Relaxed structures: Ag3TeSe3Br

In Ag3TeSe3Br, a fraction x of the Ag atoms was replaced by Au. Every composition used one cell of 8 atoms with 3 of these sites, and the atoms and the lattice relaxed.

Ag2AuTeSe3Br (Cm), relaxed in PBEsol (doubtful: the result may have an error that comes from the set-up or the analysis):
{"group": "Cm", "cell": {"a": 9.41, "b": 8.105, "c": 5.626, "beta": 95.29}, "sites": [["Ag", "4b", 0.4401, 0.2636, 0.8769], ["Au", "2a", 0.0869, 0, 0.2172], ["Br", "2a", 0.3201, 0, 0.6605], ["Se", "2a", 0.4262, 0.5, 0.5582], ["Se", "4b", 0.195, 0.2646, 0.0796], ["Te", "2a", 0.1667, 0.5, 0.3811]]}

Ag2AuTeSe3Br (Cm), relaxed in HSE06 (doubtful: the result may have an error that comes from the set-up or the analysis):
{"group": "Cm", "cell": {"a": 9.367, "b": 8.096, "c": 6.112, "beta": 97.16}, "sites": [["Ag", "4b", 0.4365, 0.2752, 0.8665], ["Au", "2a", 0.102, 0, 0.2424], ["Br", "2a", 0.3087, 0, 0.6833], ["Se", "2a", 0.4268, 0.5, 0.5436], ["Se", "4b", 0.1945, 0.2649, 0.0865], ["Te", "2a", 0.1706, 0.5, 0.3545]]}

AgAu2TeSe3Br (Cm), relaxed in HSE06 (doubtful: it relaxed to a cell whose proportions differ from the given one's by over 8%):
{"group": "Cm", "cell": {"a": 9.781, "b": 8.161, "c": 6.112, "beta": 102.24}, "sites": [["Ag", "2a", 0.0928, 0, 0.2784], ["Au", "4b", 0.4678, 0.2599, 0.8176], ["Br", "2a", 0.2981, 0, 0.7151], ["Se", "2a", 0.4129, 0.5, 0.5599], ["Se", "4b", 0.1877, 0.2621, 0.0975], ["Te", "2a", 0.1551, 0.5, 0.3462]]}

Au3TeSe3Br (R3m), relaxed in PBEsol (doubtful: it relaxed to a cell whose proportions differ from the given one's by over 8%):
{"group": "R3m", "cell": {"a": 8.132, "c": 10.818}, "sites": [["Au", "9b", 0.0461, 0.5231, 0.6951], ["Br", "3a", 0, 0, 0.2945], ["Se", "9b", 0.0354, 0.5177, 0.4264], ["Te", "3a", 0, 0, 0.6111]]}
